Relaxed crystal structures

Cu2Ga2SeS3 (C2), relaxed in HSE06:
{"group": "C2", "cell": {"a": 11.953, "b": 5.423, "c": 5.449, "beta": 116.8}, "sites": [["Cu", "4c", 0.1321, 0, 0.8683], ["Ga", "4c", 0.1267, 0.4812, 0.382], ["Se", "2a", 0, 0.7406, 0], ["S", "2b", 0, 0.2413, 0.5], ["S", "4c", 0.2498, 0.2355, 0.258]]}

AgMg2GaTe4 (I-42m), relaxed in HSE06:
{"group": "I-42m", "cell": {"a": 6.437, "c": 12.479}, "sites": [["Ag", "2a", 0, 0, 0], ["Mg", "4d", 0, 0.5, 0.25], ["Ga", "2b", 0, 0, 0.5], ["Te", "8i", 0.2371, 0.2371, 0.379]]}

AgMg2GaTe4 (I-4), relaxed in HSE06:
{"group": "I-4", "cell": {"a": 6.364, "c": 12.768}, "sites": [["Ag", "2a", 0, 0, 0], ["Mg", "2b", 0, 0, 0.5], ["Mg", "2c", 0, 0.5, 0.25], ["Ga", "2d", 0, 0.5, 0.75], ["Te", "8g", 0.2629, 0.2388, 0.1291]]}
